Relaxed point defects in Ca4Al6O13 (I-43m)

Each is one defect in a periodic cell, named by the atoms that it adds and removes. Nearby atoms may have rearranged, and its site needn't be the most stable one. Unless it was free, the lattice is the bulk crystal's, which may come from another functional.

One interstitial Al atom (Al25Ca16O52, charge +2, atomic moments summing to 0.2 μB), loosely relaxed in r2SCAN:
93
Lattice="-8.7948 -8.7948 0 -8.7948 0 -8.7948 0 -8.7948 -8.7948" pbc="T T T"
Ca -16.13 -16.276 -16.28
Ca -10.107 -10.25 -16.279
Ca -11.844 -14.548 -14.543
Ca -14.578 -11.808 -14.473
O -10.001 -10.014 -14.026
O -7.587 -7.589 -14.028
Al -10.943 -8.794 -13.252
Al -8.806 -6.646 -13.253
O -13.219 -13.167 -13.169
Al -8.817 -11.007 -13.19
Al -6.589 -8.769 -13.19
O -10.09 -7.505 -12.459
O -7.556 -10.034 -12.447
O -12.011 -9.531 -12.126
O -8.065 -5.584 -12.123
O -9.619 -11.924 -11.923
O -5.666 -7.967 -11.927
Ca -14.58 -14.468 -11.806
Ca -11.913 -11.81 -11.81
Al -8.821 -13.193 -11.006
Al -13.165 -8.778 -11.046
Al -4.403 -8.771 -11.005
Al -8.808 -4.426 -11.041
Ca -16.001 -10.393 -10.387
Ca -10.106 -16.276 -10.256
Ca -7.415 -10.184 -10.178
O -13.819 -10.135 -10.144
O -12.379 -7.578 -10.059
Ca -10.131 -7.458 -10.143
O -10.011 -5.209 -10.057
O -7.445 -3.781 -10.146
O -10.006 -14.024 -10.01
O -7.55 -12.455 -10.042
O -5.147 -10.033 -10.035
O -3.564 -7.589 -10.008
O -12.019 -12.126 -9.533
O -5.466 -5.583 -9.526
Al -10.946 -13.246 -8.79
Al -6.588 -13.192 -8.77
Al -13.17 -11.039 -8.786
Al -4.403 -11.007 -8.776
O -8.768 -8.822 -8.824
Al -13.145 -6.618 -8.805
Al -4.337 -6.646 -8.788
Al -10.976 -4.443 -8.808
Al -6.55 -4.427 -8.783
O -5.669 -11.924 -7.973
O -0.799 -7.991 -7.996
O -11.913 -5.677 -8.014
O -5.653 -3.146 -7.99
O -2.915 -5.876 -7.865
O -7.584 -14.024 -7.585
O -12.385 -10.062 -7.578
O -3.565 -10.015 -7.591
O -13.922 -7.602 -7.6
O -7.537 -5.213 -7.584
O -9.987 -3.664 -7.606
O -10.077 -12.445 -7.518
Ca -10.135 -10.134 -7.456
Ca -7.447 -7.46 -7.463
O -5.13 -7.501 -7.499
Al -1.767 -7.021 -7.028
Al -8.805 -13.245 -6.647
Al -13.149 -8.809 -6.616
Al -4.338 -8.793 -6.65
Al -8.786 -4.444 -6.619
O -2.91 -7.875 -5.886
O -0.934 -5.873 -5.879
O -11.911 -8.019 -5.683
O -9.578 -5.678 -5.681
Ca -5.861 -2.931 -5.707
O -8.062 -12.122 -5.579
O -5.466 -9.529 -5.584
O -8.062 -3.199 -5.624
O -5.604 -0.731 -5.625
Ca -3.349 -5.501 -5.455
O -10.011 -10.058 -5.207
O -7.541 -7.586 -5.216
Al -8.806 -11.038 -4.423
Al -10.978 -8.809 -4.444
Al -6.548 -8.779 -4.429
Al -8.789 -6.619 -4.448
O -4.54 -4.263 -4.259
O -7.446 -10.137 -3.775
O -9.996 -7.601 -3.671
O -5.637 -7.974 -3.163
O -8.071 -5.631 -3.196
O -3.176 -0.734 -3.198
O -0.805 -3.145 -3.145
Ca -5.872 -5.695 -2.924
Ca -3.088 -2.934 -2.938
O -5.604 -5.63 -0.726
O -3.178 -3.201 -0.738

O in place of one Ca atom (Al24Ca15O53, charge -2), loosely relaxed in r2SCAN:
92
Lattice="-8.7948 -8.7948 0 -8.7948 0 -8.7948 0 -8.7948 -8.7948" pbc="T T T"
O -17.526 -17.523 -17.527
Ca -10.106 -10.107 -16.23
Ca -11.914 -14.606 -14.608
Ca -14.612 -11.927 -14.61
O -10.001 -10.002 -13.947
O -7.418 -7.418 -13.77
O -13.198 -13.205 -13.203
Al -8.773 -10.975 -13.174
Al -10.976 -8.773 -13.176
Al -6.552 -8.763 -13.175
Al -8.763 -6.552 -13.176
O -7.532 -10.019 -12.395
O -10.021 -7.531 -12.399
O -9.575 -11.943 -11.95
O -11.943 -9.576 -11.952
Ca -14.624 -14.618 -11.942
O -5.572 -8.041 -11.899
O -8.047 -5.574 -11.896
Ca -11.852 -11.847 -11.841
Al -8.776 -13.169 -10.981
Al -13.167 -8.778 -10.981
Al -4.33 -8.783 -10.954
Al -8.786 -4.33 -10.95
Ca -10.098 -16.223 -10.114
Ca -16.22 -10.096 -10.109
Ca -7.377 -10.139 -10.136
Ca -10.137 -7.376 -10.144
O -10.015 -13.937 -10.017
O -7.533 -12.394 -10.026
O -13.933 -10.018 -10.018
O -5.136 -9.992 -9.992
O -12.393 -7.531 -10.028
O -3.564 -7.542 -9.99
O -9.988 -5.139 -9.98
O -7.542 -3.562 -9.99
O -11.937 -11.942 -9.569
O -5.63 -5.632 -9.606
Al -10.975 -13.173 -8.773
Al -6.557 -13.18 -8.77
Al -13.168 -10.978 -8.775
Al -4.339 -10.957 -8.779
O -8.782 -8.778 -8.789
Al -13.182 -6.56 -8.769
Al -4.39 -6.575 -8.797
Al -6.575 -4.391 -8.8
Al -10.96 -4.341 -8.774
O -5.585 -11.901 -8.038
O -11.911 -5.582 -8.032
O -3.185 -5.587 -7.994
O -5.589 -3.183 -8
O -5.168 -7.55 -7.555
O -7.551 -5.168 -7.558
O -10.02 -12.4 -7.529
O -12.397 -10.027 -7.525
O -3.572 -9.994 -7.537
O -13.807 -7.456 -7.46
O -9.999 -3.573 -7.53
O -7.437 -13.797 -7.446
Ca -10.138 -10.143 -7.394
Ca -7.428 -7.428 -7.429
Al -8.76 -13.186 -6.559
Al -13.187 -8.764 -6.56
Al -4.391 -8.791 -6.577
Al -8.79 -4.391 -6.578
Ca -3.02 -5.732 -5.734
Ca -5.733 -3.017 -5.742
O -8.037 -11.914 -5.575
O -5.632 -9.597 -5.634
O -11.916 -8.032 -5.578
O -3.182 -7.991 -5.591
O -9.59 -5.636 -5.637
O -7.992 -3.18 -5.593
O -0.809 -5.549 -5.547
O -5.545 -0.812 -5.542
O -9.987 -9.986 -5.154
O -7.544 -7.548 -5.169
Al -6.576 -8.795 -4.393
Al -8.789 -6.577 -4.393
O -4.388 -4.379 -4.387
Al -8.785 -10.955 -4.342
Al -10.957 -8.781 -4.347
O -7.544 -9.991 -3.575
O -9.995 -7.538 -3.581
O -5.593 -8.001 -3.178
O -7.995 -5.592 -3.181
O -0.792 -3.135 -3.14
O -3.132 -0.787 -3.14
Ca -5.734 -5.74 -3.026
Ca -3.026 -3.023 -3.014
O -5.536 -5.537 -0.819
O -3.138 -3.139 -0.78
O -0.823 -0.825 -0.828

O in place of one Ca atom (Al24Ca15O53, charge -4), loosely relaxed in r2SCAN:
92
Lattice="-8.7948 -8.7948 0 -8.7948 0 -8.7948 0 -8.7948 -8.7948" pbc="T T T"
Ca -9.986 -9.814 -16.061
O -9.881 -7.94 -14.7
Ca -11.91 -14.569 -14.634
Ca -14.696 -11.994 -14.625
O -10.293 -10.396 -13.779
O -7.231 -7.348 -13.788
Al -8.889 -6.814 -13.492
O -13.217 -13.227 -13.275
Al -10.905 -8.73 -13.314
Al -8.816 -11.069 -13.15
Al -6.534 -8.805 -13.231
O -7.6 -10 -12.481
O -9.973 -7.614 -12.266
Ca -14.776 -14.749 -12.122
Ca -11.729 -11.716 -12.06
O -8.137 -5.666 -12.046
O -11.89 -9.518 -11.924
O -5.595 -8.166 -11.884
O -9.468 -12.026 -11.84
Al -8.791 -4.411 -11.085
Al -13.156 -8.766 -11.027
Al -8.673 -13.238 -10.894
Al -4.339 -8.828 -10.92
Ca -7.398 -10.101 -10.218
Ca -10.145 -7.371 -10.155
Ca -10.091 -16.311 -10.115
Ca -16.193 -10.161 -10.139
O -12.43 -7.439 -10.129
O -7.524 -3.644 -10.124
O -13.901 -9.988 -10.012
O -3.562 -7.591 -9.977
O -9.988 -5.117 -10.018
O -9.89 -14.049 -9.942
O -7.481 -12.37 -9.944
O -5.148 -10.021 -9.945
O -11.91 -11.99 -9.693
O -5.679 -5.726 -9.663
Al -13.112 -11.016 -8.854
Al -6.576 -4.431 -8.897
Al -10.965 -13.208 -8.849
O -8.755 -8.793 -8.776
Al -4.413 -6.601 -8.824
Al -13.154 -6.534 -8.807
Al -10.91 -4.282 -8.798
Al -6.47 -13.135 -8.717
Al -4.251 -10.912 -8.737
O -11.879 -5.55 -8.069
O -5.567 -3.22 -8.109
O -5.419 -11.935 -7.989
O -3.21 -5.584 -8.049
O -9.988 -12.399 -7.65
O -12.35 -10.072 -7.565
O -5.195 -7.563 -7.574
O -13.765 -7.51 -7.55
O -7.55 -5.142 -7.599
O -9.963 -3.499 -7.563
O -3.528 -9.891 -7.515
Ca -7.428 -7.41 -7.456
Ca -10.06 -10.185 -7.393
O -7.311 -13.667 -7.316
Al -8.76 -13.094 -6.581
Al -13.174 -8.806 -6.613
Al -8.781 -4.344 -6.616
Al -4.491 -8.807 -6.528
Ca -2.838 -6.002 -5.828
Ca -5.685 -3.117 -5.83
O -8.131 -11.687 -5.732
O -5.802 -9.657 -5.719
O -11.999 -8.004 -5.562
O -9.575 -5.58 -5.637
O -7.952 -3.194 -5.586
O -5.527 -0.88 -5.594
O -0.775 -5.346 -5.49
O -3.603 -8.014 -5.281
O -10.09 -9.947 -5.159
O -7.58 -7.538 -5.198
Al -8.858 -10.905 -4.378
Al -6.633 -8.811 -4.42
Al -8.779 -6.537 -4.391
O -4.362 -4.413 -4.425
Al -11.015 -8.733 -4.34
O -7.639 -9.96 -3.585
O -10.03 -7.482 -3.616
O -7.912 -5.62 -3.165
O -0.798 -3.128 -3.18
O -5.693 -8.069 -3.148
Ca -3.02 -3.066 -3.062
O -3.108 -0.79 -3.102
Ca -5.616 -5.822 -3.049
O -5.539 -5.517 -0.813
O -3.092 -3.084 -0.813
O -0.243 -0.349 -0.364

O in place of one Ca atom (Al24Ca15O53, charge -1, atomic moments summing to 0.8 μB), loosely relaxed in r2SCAN:
92
Lattice="-8.7948 -8.7948 0 -8.7948 0 -8.7948 0 -8.7948 -8.7948" pbc="T T T"
O -8.801 -8.761 -17.503
Ca -10.176 -10.195 -16.102
Ca -11.895 -14.582 -14.58
Ca -14.593 -11.908 -14.596
O -10.013 -10.014 -13.911
O -7.417 -7.418 -13.79
O -13.189 -13.181 -13.188
Al -8.758 -10.973 -13.162
Al -10.973 -8.759 -13.163
Al -6.547 -8.759 -13.179
Al -8.758 -6.548 -13.18
O -7.521 -10.012 -12.395
O -10.011 -7.522 -12.397
O -11.943 -9.563 -11.951
Ca -14.608 -14.611 -11.943
O -9.56 -11.943 -11.948
O -5.568 -8.037 -11.905
O -8.037 -5.563 -11.909
Ca -11.83 -11.832 -11.838
Al -8.762 -13.159 -10.978
Al -13.157 -8.764 -10.98
Al -4.334 -8.788 -10.955
Al -8.792 -4.336 -10.952
Ca -10.149 -16.104 -10.204
Ca -16.105 -10.155 -10.19
Ca -7.389 -10.129 -10.135
Ca -10.128 -7.396 -10.139
O -10.015 -13.914 -10.018
O -7.521 -12.39 -10.026
O -13.913 -10.02 -10.024
O -5.138 -9.998 -9.993
O -12.39 -7.522 -10.028
O -3.558 -7.545 -9.992
O -9.994 -5.147 -9.984
O -7.548 -3.559 -9.99
O -11.936 -11.938 -9.571
O -5.621 -5.622 -9.611
Al -10.975 -13.157 -8.766
Al -6.563 -13.191 -8.771
Al -13.155 -10.978 -8.768
Al -4.355 -10.974 -8.781
O -8.771 -8.771 -8.775
Al -13.196 -6.568 -8.773
Al -4.389 -6.572 -8.797
Al -10.978 -4.367 -8.777
Al -6.569 -4.39 -8.799
O -5.596 -11.917 -8.028
O -11.928 -5.602 -8.018
O -3.168 -5.595 -8.004
O -5.6 -3.163 -8.009
O -5.163 -7.552 -7.561
O -7.545 -5.166 -7.562
O -7.464 -13.839 -7.469
O -10.017 -12.394 -7.525
O -12.392 -10.022 -7.527
O -3.586 -10.012 -7.535
O -13.854 -7.485 -7.486
O -10.017 -3.601 -7.529
Ca -10.133 -10.138 -7.409
Ca -7.421 -7.423 -7.435
Al -8.765 -13.192 -6.563
Al -13.195 -8.77 -6.568
Al -4.391 -8.788 -6.581
Al -8.782 -4.395 -6.583
Ca -3.02 -5.73 -5.737
Ca -5.73 -3.02 -5.741
O -8.028 -11.926 -5.581
O -5.622 -9.592 -5.628
O -11.931 -8.021 -5.594
O -3.16 -8.002 -5.61
O -9.58 -5.632 -5.637
O -8.004 -3.157 -5.615
O -0.812 -5.547 -5.545
O -5.548 -0.814 -5.544
O -9.99 -9.986 -5.163
O -7.542 -7.549 -5.176
Al -8.79 -10.963 -4.359
Al -10.971 -8.785 -4.369
Al -6.574 -8.787 -4.399
Al -8.782 -6.578 -4.403
O -4.388 -4.385 -4.382
O -7.545 -9.996 -3.59
O -10.007 -7.536 -3.606
O -5.616 -8.01 -3.155
O -8.01 -5.619 -3.155
O -0.782 -3.103 -3.111
O -3.108 -0.779 -3.122
Ca -5.736 -5.738 -3.023
Ca -3.033 -3.026 -3.019
O -5.546 -5.545 -0.821
O -3.132 -3.138 -0.774
O -0.804 -0.777 -0.738

O in place of one Ca atom (Al24Ca15O53, charge -3, atomic moments summing to 0.9 μB), loosely relaxed in r2SCAN:
92
Lattice="-8.7948 -8.7948 0 -8.7948 0 -8.7948 0 -8.7948 -8.7948" pbc="T T T"
Ca -10.008 -9.971 -16.112
Ca -11.934 -14.593 -14.655
O -9.674 -8.03 -14.704
Ca -14.692 -11.982 -14.614
O -7.41 -7.514 -13.904
O -10.256 -10.408 -13.762
Al -8.878 -6.706 -13.427
O -13.203 -13.21 -13.252
Al -10.829 -8.765 -13.263
Al -6.563 -8.826 -13.21
Al -8.793 -11.108 -13.119
O -7.582 -10.043 -12.431
O -9.995 -7.533 -12.281
O -8.045 -5.606 -12.159
Ca -11.73 -11.705 -12.051
Ca -14.649 -14.617 -11.971
O -11.879 -9.482 -11.945
O -5.619 -8.075 -11.92
O -9.481 -12.043 -11.815
Al -8.758 -4.421 -11.125
Al -13.154 -8.739 -11.045
Al -8.711 -13.277 -10.874
Al -4.384 -8.789 -10.938
Ca -7.433 -10.176 -10.167
O -7.476 -3.687 -10.17
Ca -10.108 -16.338 -10.111
Ca -16.22 -10.201 -10.139
O -13.927 -9.972 -10.065
O -12.431 -7.475 -10.076
Ca -10.179 -7.399 -10.123
O -9.943 -5.149 -10.062
O -5.177 -10.01 -9.974
O -3.591 -7.563 -9.985
O -9.932 -14.066 -9.913
O -7.493 -12.434 -9.939
O -11.939 -11.976 -9.69
O -5.671 -5.719 -9.621
Al -13.145 -10.981 -8.876
Al -6.581 -4.424 -8.876
Al -10.987 -13.186 -8.831
Al -4.28 -10.947 -8.79
O -8.769 -8.801 -8.776
Al -4.402 -6.592 -8.791
Al -13.151 -6.544 -8.777
Al -10.891 -4.314 -8.849
Al -6.498 -13.174 -8.686
O -11.834 -5.577 -8.094
O -5.608 -3.171 -8.119
O -5.454 -11.938 -7.999
O -3.24 -5.542 -8.007
O -10.011 -12.367 -7.634
O -12.391 -10.039 -7.584
O -3.516 -9.937 -7.584
O -7.544 -5.153 -7.591
O -9.939 -3.53 -7.61
O -5.168 -7.559 -7.541
O -13.763 -7.436 -7.46
Ca -7.416 -7.423 -7.469
Ca -10.106 -10.147 -7.373
O -7.352 -13.689 -7.29
Al -8.797 -13.093 -6.567
Al -13.186 -8.788 -6.59
Al -4.403 -8.821 -6.574
Al -8.789 -4.374 -6.615
Ca -3.035 -5.793 -5.755
Ca -5.716 -3.075 -5.843
O -8.126 -11.712 -5.701
O -5.674 -9.635 -5.674
O -11.969 -8.018 -5.571
O -9.593 -5.595 -5.637
O -7.966 -3.214 -5.585
O -5.521 -0.871 -5.559
O -3.296 -8.011 -5.499
O -0.881 -5.374 -5.523
O -7.587 -7.557 -5.22
O -10.096 -9.972 -5.128
Al -8.828 -10.886 -4.362
Al -6.589 -8.784 -4.434
Al -8.791 -6.564 -4.401
O -4.392 -4.384 -4.423
Al -11.016 -8.739 -4.328
O -7.588 -9.938 -3.592
O -10.024 -7.505 -3.6
O -5.596 -7.979 -3.243
O -7.95 -5.648 -3.155
O -0.769 -3.11 -3.162
Ca -2.999 -3.013 -3.091
O -3.142 -0.762 -3.094
Ca -5.681 -5.746 -2.994
O -3.111 -3.131 -0.851
O -5.546 -5.542 -0.776
O -0.288 -0.409 -0.365

O in place of one Al atom (Al23Ca16O53, charge +1), loosely relaxed in r2SCAN:
92
Lattice="-8.7948 -8.7948 0 -8.7948 0 -8.7948 0 -8.7948 -8.7948" pbc="T T T"
Ca -16.341 -16.348 -16.217
Ca -10.174 -10.161 -16.157
Ca -11.792 -14.581 -14.371
Ca -14.508 -11.836 -14.344
O -7.536 -7.661 -13.998
O -10.129 -10.074 -13.863
Al -8.701 -6.563 -13.306
Al -10.993 -8.707 -13.21
O -13.144 -13.176 -13.068
Al -8.83 -11.007 -13.135
Al -6.579 -8.861 -13.144
O -10.096 -7.335 -12.589
O -7.665 -9.974 -12.34
O -7.945 -5.603 -12.062
O -9.628 -12.049 -11.966
Ca -11.842 -11.635 -11.867
O -5.612 -8.032 -11.936
O -11.864 -9.278 -11.797
Ca -14.489 -14.559 -11.745
Al -8.759 -13.304 -11.099
Al -13.288 -8.61 -11
Al -8.792 -4.48 -11.004
Al -4.41 -8.805 -10.92
O -7.288 -12.489 -10.578
Ca -10.299 -7.544 -10.284
Ca -10.147 -16.29 -10.212
Ca -7.455 -10.279 -10.119
Ca -16.229 -10.216 -10.114
O -13.953 -9.958 -10.099
O -7.558 -3.675 -10.059
O -9.881 -14.035 -9.955
O -5.197 -10.067 -9.988
O -3.607 -7.564 -9.965
O -12.66 -7.275 -10.03
O -9.986 -5.298 -9.991
O -11.959 -11.982 -9.632
O -5.623 -5.652 -9.501
Al -13.166 -10.952 -8.872
O -8.855 -8.788 -8.883
Al -10.947 -13.182 -8.839
Al -4.404 -11.102 -8.834
Al -10.986 -4.476 -8.789
Al -6.575 -4.37 -8.795
O -8.826 -0.055 -8.789
O -6.588 -13.362 -8.651
Al -4.366 -6.589 -8.72
Al -13.22 -6.581 -8.549
O -5.647 -3.064 -8.094
O -3.138 -5.567 -7.966
O -11.981 -5.611 -7.858
O -5.546 -11.976 -7.791
O -9.876 -12.307 -7.731
O -7.347 -13.987 -7.605
O -3.663 -10.141 -7.562
O -12.393 -9.976 -7.638
Ca -7.463 -7.379 -7.576
O -9.996 -3.596 -7.64
O -14.077 -7.638 -7.486
O -5.188 -7.608 -7.549
O -7.468 -5.094 -7.48
Ca -10.14 -10.045 -7.415
Al -8.716 -13.064 -6.704
Al -13.237 -8.881 -6.556
Al -4.409 -8.852 -6.605
Al -8.797 -4.361 -6.609
O -0.541 -5.688 -5.92
O -3.101 -8.059 -5.756
Ca -5.792 -3.18 -5.821
Ca -2.929 -5.806 -5.696
O -9.564 -5.638 -5.7
O -7.985 -11.914 -5.648
O -12.012 -8.06 -5.622
O -8.062 -3.108 -5.626
O -5.519 -9.609 -5.486
O -5.593 -0.925 -5.536
O -7.687 -7.741 -5.342
O -10.118 -10.117 -5.129
Al -8.82 -6.692 -4.517
Al -8.815 -11.011 -4.374
Al -11.056 -8.838 -4.381
Al -6.631 -8.78 -4.405
O -4.37 -4.435 -4.407
O -10.115 -7.541 -3.693
O -7.59 -10.024 -3.587
O -8.036 -5.795 -3.252
O -5.719 -7.868 -3.206
O -0.793 -3.263 -3.193
Ca -3.048 -3.033 -3.095
O -3.153 -0.779 -3.072
Ca -5.816 -5.532 -2.913
O -3.263 -3.356 -0.842
O -5.823 -5.559 -0.461

O in place of one Al atom (Al23Ca16O53, charge -1), loosely relaxed in r2SCAN:
92
Lattice="-8.7948 -8.7948 0 -8.7948 0 -8.7948 0 -8.7948 -8.7948" pbc="T T T"
Ca -16.255 -16.267 -16.253
Ca -10.141 -10.152 -16.162
Ca -14.552 -11.846 -14.784
Ca -11.843 -14.617 -14.403
O -7.569 -7.619 -13.99
O -10.087 -10.041 -13.884
O -13.174 -13.154 -13.184
Al -11.009 -8.734 -13.187
Al -8.766 -6.577 -13.248
Al -8.803 -10.982 -13.115
Al -6.585 -8.812 -13.134
O -10.104 -7.409 -12.503
O -7.644 -9.937 -12.317
O -5.512 -7.877 -12.091
O -9.637 -12.065 -12.006
O -8.069 -5.625 -11.952
Ca -11.859 -11.701 -11.897
Ca -14.579 -14.438 -11.835
O -11.902 -9.389 -11.828
Al -8.655 -13.269 -11.158
Al -4.316 -8.673 -11.082
Al -13.256 -8.683 -10.96
Al -8.891 -4.442 -10.937
O -7.121 -12.53 -10.836
Ca -10.037 -16.238 -10.265
O -5.076 -9.953 -10.221
Ca -10.232 -7.521 -10.233
Ca -16.201 -10.193 -10.101
O -3.525 -7.468 -10.07
O -9.777 -13.998 -9.981
Ca -7.274 -10.495 -9.964
O -13.925 -10.025 -10.035
O -7.607 -3.665 -10.014
O -12.564 -7.415 -9.946
O -10.129 -5.225 -9.945
O -11.9 -12.005 -9.618
O -5.597 -5.621 -9.557
Al -10.847 -13.194 -8.847
Al -13.145 -11.043 -8.824
Al -4.538 -10.873 -8.83
O -8.878 -8.759 -8.824
Al -4.316 -6.56 -8.791
Al -6.595 -4.406 -8.791
O -8.786 -0.038 -8.787
Al -11.153 -4.424 -8.74
O -6.698 -13.637 -8.624
Al -13.327 -6.661 -8.576
O -6.056 -11.174 -8.059
O -3.08 -5.567 -8.005
O -5.635 -3.151 -8.042
O -12.214 -5.539 -7.857
O -9.767 -12.37 -7.714
O -3.566 -10.013 -7.62
O -5.121 -7.564 -7.589
Ca -7.407 -7.466 -7.578
O -10.091 -3.621 -7.591
O -12.376 -10.133 -7.545
O -7.543 -5.156 -7.532
Ca -10.097 -10.115 -7.449
O -14.025 -7.763 -7.444
O -7.124 -13.958 -7.213
Al -8.657 -13.127 -6.611
Al -4.386 -8.827 -6.608
Al -8.834 -4.383 -6.623
Al -13.184 -8.965 -6.518
O -0.664 -5.645 -5.784
O -11.906 -8.102 -5.708
O -3.132 -8.015 -5.685
Ca -2.986 -5.771 -5.704
O -9.589 -5.679 -5.73
Ca -5.809 -3.162 -5.735
O -8.087 -3.121 -5.644
O -7.962 -11.997 -5.5
O -5.488 -9.61 -5.484
O -5.578 -0.929 -5.481
O -7.621 -7.742 -5.344
O -9.999 -10.11 -5.194
Al -8.791 -6.706 -4.556
Al -10.949 -8.851 -4.461
Al -6.592 -8.802 -4.381
O -4.37 -4.407 -4.391
Al -8.796 -11.024 -4.314
O -10.065 -7.559 -3.725
O -7.605 -9.991 -3.541
O -8.039 -5.838 -3.283
O -3.08 -0.743 -3.175
O -5.702 -7.929 -3.135
O -0.859 -3.181 -3.1
Ca -3.175 -2.978 -2.975
Ca -5.859 -5.501 -2.807
O -3.438 -3.294 -0.735
O -6.164 -6.084 -0.431

O in place of one Al atom (Al23Ca16O53, charge -3), loosely relaxed in r2SCAN:
92
Lattice="-8.7948 -8.7948 0 -8.7948 0 -8.7948 0 -8.7948 -8.7948" pbc="T T T"
Ca -16.144 -15.911 -16.326
Ca -10.117 -10.092 -16.196
Ca -14.743 -12.071 -14.886
Ca -11.815 -14.568 -14.433
O -7.635 -7.598 -13.97
O -10.015 -10.021 -13.95
O -13.18 -13.217 -13.167
Al -10.975 -8.77 -13.208
Al -8.815 -6.533 -13.234
Al -8.821 -11.013 -13.118
Al -6.669 -8.802 -13.135
O -10.076 -7.475 -12.452
O -7.668 -9.973 -12.305
O -9.749 -12.091 -12.081
O -5.603 -7.919 -12.027
O -8.072 -5.562 -11.957
Ca -14.603 -14.479 -11.89
O -11.888 -9.507 -11.918
Ca -11.954 -11.763 -11.847
Al -8.775 -13.257 -11.162
Al -4.363 -8.688 -11.056
Al -13.161 -8.713 -11.005
Al -8.848 -4.339 -10.956
O -7.296 -12.508 -10.752
O -5.043 -10.044 -10.253
Ca -10.028 -16.22 -10.242
Ca -10.088 -7.493 -10.197
O -13.868 -10.028 -10.056
O -3.565 -7.479 -10.058
O -9.911 -13.981 -10.004
Ca -16.146 -10.018 -10.03
O -10.025 -5.19 -9.957
O -7.562 -3.561 -10.031
Ca -7.251 -10.529 -9.902
O -12.334 -7.604 -9.923
O -11.9 -11.977 -9.556
O -5.59 -5.585 -9.587
Al -10.888 -13.196 -8.786
Al -13.122 -10.987 -8.784
Al -4.484 -10.91 -8.833
O -8.816 -8.78 -8.76
O -0.058 -8.799 -8.795
Al -4.348 -6.558 -8.789
Al -6.569 -4.348 -8.822
Al -11.051 -4.428 -8.742
Al -13.148 -6.728 -8.649
O -5.995 -11.238 -8.099
O -3.143 -5.568 -7.972
O -5.624 -3.106 -8.029
O -11.984 -5.653 -7.897
O -3.537 -9.97 -7.676
O -9.831 -12.413 -7.634
O -5.143 -7.57 -7.582
O -7.504 -5.13 -7.572
O -10.024 -3.583 -7.592
O -12.361 -10.112 -7.47
O -13.968 -7.733 -7.5
Ca -7.416 -7.444 -7.524
Ca -10.037 -10.174 -7.38
O -7.227 -13.875 -6.765
Al -4.399 -8.866 -6.615
Al -8.792 -4.386 -6.635
Al -13.222 -8.917 -6.504
Al -8.722 -13.106 -6.438
O -9.552 -5.74 -5.839
O -3.142 -8.05 -5.683
Ca -3.121 -5.788 -5.66
Ca -5.797 -3.114 -5.718
O -5.541 -9.665 -5.551
O -12.035 -8.007 -5.62
O -0.9 -5.495 -5.551
O -8.052 -3.177 -5.601
O -8.126 -11.735 -5.524
O -5.623 -0.885 -5.478
O -7.6 -7.722 -5.313
O -10.058 -9.954 -5.15
Al -8.812 -6.702 -4.576
Al -6.537 -8.8 -4.397
Al -11.038 -8.746 -4.423
O -4.398 -4.334 -4.374
Al -8.852 -10.846 -4.251
O -10.133 -7.458 -3.723
O -7.636 -9.845 -3.465
O -5.515 -7.931 -3.266
O -8.127 -5.761 -3.343
O -3.106 -0.71 -3.151
O -0.867 -3.062 -3.051
Ca -3.197 -2.95 -2.947
Ca -5.989 -5.501 -2.707
O -6.682 -6.759 -0.891
O -3.345 -3.299 -0.711
O -5.635 -5.723 -0.504

O in place of one Al atom (Al23Ca16O53, charge -5), loosely relaxed in r2SCAN:
92
Lattice="-8.7948 -8.7948 0 -8.7948 0 -8.7948 0 -8.7948 -8.7948" pbc="T T T"
Ca -16.042 -16.158 -16.507
Ca -10.124 -10.158 -16.268
Ca -11.936 -14.679 -14.629
O -10.082 -10.011 -14.031
O -7.57 -7.448 -14.044
O -13.205 -13.257 -13.271
Al -11.096 -8.797 -13.265
Al -8.901 -6.547 -13.281
Al -8.821 -10.922 -13.235
Al -6.639 -8.705 -13.19
O -7.639 -9.916 -12.479
O -10.066 -7.59 -12.494
O -9.733 -11.968 -12.2
Ca -11.927 -11.794 -11.952
O -5.516 -7.947 -12.044
O -8.033 -5.682 -11.988
Ca -14.568 -14.513 -11.911
O -11.973 -9.489 -11.885
Al -8.842 -13.122 -11.231
Al -4.335 -8.814 -11.036
Al -8.765 -4.476 -10.964
Al -13.258 -8.744 -10.905
O -7.446 -12.431 -10.541
O -10.207 -13.763 -10.332
Ca -16.313 -10.151 -10.323
O -5.029 -10.189 -10.246
Ca -10.124 -7.608 -10.236
O -3.579 -7.599 -9.99
O -9.948 -5.301 -9.988
O -7.539 -3.656 -10.004
O -14.09 -9.975 -9.927
Ca -9.967 -15.95 -9.772
O -12.336 -7.715 -9.812
O -12.082 -11.868 -9.66
O -5.602 -5.619 -9.621
Ca -7.115 -10.606 -9.358
Al -10.979 -13.038 -8.951
Al -4.312 -11.054 -8.878
Al -13.273 -10.977 -8.753
O -8.934 -8.817 -8.769
Al -4.328 -6.534 -8.809
Al -10.943 -4.447 -8.819
Al -6.588 -4.444 -8.753
O -8.724 -0.136 -8.844
Al -13.209 -6.707 -8.647
O -5.456 -12.126 -8.185
O -3.052 -5.528 -8.159
O -11.969 -5.614 -8.064
O -8.755 -14.651 -7.928
O -5.621 -3.233 -7.93
O -10.046 -12.208 -7.72
O -3.503 -9.972 -7.74
O -6.165 -9.473 -7.63
O -10.007 -3.68 -7.553
O -12.491 -10.048 -7.497
Ca -7.335 -7.626 -7.51
O -7.566 -5.239 -7.548
Ca -10.225 -9.994 -7.376
O -4.995 -7.164 -7.329
O -13.706 -7.377 -7.085
Al -9.088 -13.39 -6.786
Al -4.602 -8.889 -6.784
Al -8.809 -4.491 -6.56
Al -13.081 -8.831 -6.396
Ca -5.792 -11.718 -6.097
Ca -3.376 -5.899 -5.862
O -8.021 -12.287 -5.813
O -3.182 -8.095 -5.776
O -11.648 -8.181 -5.616
O -9.594 -5.787 -5.649
O -8.056 -3.184 -5.646
Ca -5.814 -3.04 -5.627
O -1.105 -5.457 -5.454
O -5.587 -0.786 -5.521
O -5.198 -9.699 -5.278
O -7.559 -7.794 -5.227
O -9.93 -10.22 -5.141
Al -8.677 -11.265 -4.521
Al -6.459 -8.904 -4.39
Al -8.741 -6.766 -4.429
Al -10.768 -8.927 -4.301
O -4.469 -4.353 -4.335
O -7.409 -10.291 -3.797
O -9.818 -7.755 -3.444
O -8.076 -5.665 -3.292
O -0.691 -3.232 -3.153
O -3.112 -0.825 -3.212
O -5.739 -8.019 -3.058
Ca -3.001 -3.062 -3.116
Ca -6.039 -5.322 -2.421
O -3.005 -3.198 -0.877
O -5.939 -6.43 -0.558
